Relaxed crystal structures

FeGa2Te5 (R-3m), relaxed in r2SCAN+rVV10:
{"group": "R-3m", "cell": {"a": 3.966, "c": 46.176}, "sites": [["Fe", "3a", 0, 0, 0], ["Ga", "6c", 0, 0, 0.2067], ["Te", "3b", 0, 0, 0.5], ["Te", "6c", 0, 0, 0.0951], ["Te", "6c", 0, 0, 0.3034]]}

FeGa2Te5 (Pmma), relaxed in r2SCAN+rVV10:
{"group": "Pmma", "cell": {"a": 19.807, "b": 4.12, "c": 5.743}, "sites": [["Fe", "2a", 0, 0, 0], ["Te", "4i", 0.1341, 0, 0.1452], ["Te", "4j", 0.0403, 0.5, 0.7036], ["Ga", "4j", 0.151, 0.5, 0.4247], ["Te", "2f", 0.25, 0.5, 0.7078]]}

FeGa2Te5 (Pmn21), relaxed in r2SCAN+rVV10:
{"group": "Pmn2_1", "cell": {"a": 4.119, "b": 96.544, "c": 5.761}, "sites": [["Fe", "2a", 0, 0.0169, -0.0064], ["Fe", "2a", 0, 0.9493, -0.0064], ["Fe", "2a", 0, 0.0844, -0.0063], ["Fe", "2a", 0, 0.8817, -0.0053], ["Fe", "2a", 0, 0.1521, 0], ["Te", "2a", 0, 0.9919, 0.7931], ["Te", "2a", 0, 0.9743, 0.1934], ["Te", "2a", 0, 0.0418, 0.1936], ["Te", "2a", 0, 0.0595, 0.7935], ["Te", "2a", 0, 0.9244, 0.7935], ["Te", "2a", 0, 0.9067, 0.1934], ["Te", "2a", 0, 0.1094, 0.1939], ["Te", "2a", 0, 0.127, 0.7949], ["Te", "2a", 0, 0.8566, 0.7937], ["Te", "2a", 0, 0.8398, 0.2026], ["Ga", "2a", 0, 0.8173, 0.9277], ["Ga", "2a", 0, 0.7758, 0.941], ["Te", "2a", 0, 0.1797, 0.1473], ["Te", "2a", 0, 0.2233, 0.1505], ["Te", "2a", 0, 0.7967, 0.2098], ["Ga", "2a", 0, 0.2476, 0.9406], ["Ga", "2a", 0, 0.2899, 0.94], ["Te", "2a", 0, 0.7515, 0.1512], ["Te", "2a", 0, 0.7104, 0.1498], ["Te", "2a", 0, 0.2688, 0.2077], ["Ga", "2a", 0, 0.6862, 0.9397], ["Ga", "2a", 0, 0.644, 0.9394], ["Te", "2a", 0, 0.3142, 0.1498], ["Te", "2a", 0, 0.3556, 0.1494], ["Te", "2a", 0, 0.6651, 0.2071], ["Ga", "2a", 0, 0.3798, 0.9394], ["Ga", "2a", 0, 0.4221, 0.9394], ["Te", "2a", 0, 0.6197, 0.1495], ["Te", "2a", 0, 0.5784, 0.1495], ["Te", "2a", 0, 0.401, 0.2071], ["Ga", "2a", 0, 0.5541, 0.9394], ["Ga", "2a", 0, 0.5119, 0.9393], ["Te", "2a", 0, 0.4463, 0.1495], ["Te", "2a", 0, 0.4876, 0.1494], ["Te", "2a", 0, 0.533, 0.207]]}

FeGa2Te5 (P21/c), relaxed in r2SCAN+rVV10:
{"group": "P2_1/c", "cell": {"a": 21.73, "b": 12.255, "c": 7.246, "beta": 97.29}, "sites": [["Fe", "4e", 0.0177, 0.145, 0.1227], ["Fe", "4e", 0.0184, 0.1433, 0.6465], ["Ga", "4e", 0.2804, 0.6667, 0.2828], ["Ga", "4e", 0.2847, 0.5139, 0.8019], ["Ga", "4e", 0.3818, 0.0143, 0.9769], ["Ga", "4e", 0.3869, 0.1671, 0.4969], ["Te", "4e", 0.0502, 0.7434, 0.145], ["Te", "4e", 0.0661, 0.0172, 0.3987], ["Te", "4e", 0.07, 0.0076, 0.9107], ["Te", "4e", 0.1191, 0.2488, 0.1677], ["Te", "4e", 0.2211, 0.6731, 0.9339], ["Te", "4e", 0.2566, 0.0232, 0.9381], ["Te", "4e", 0.2681, 0.1662, 0.4742], ["Te", "4e", 0.3992, 0.666, 0.3056], ["Te", "4e", 0.4101, 0.5223, 0.8409], ["Te", "4e", 0.4458, 0.1726, 0.8458]]}
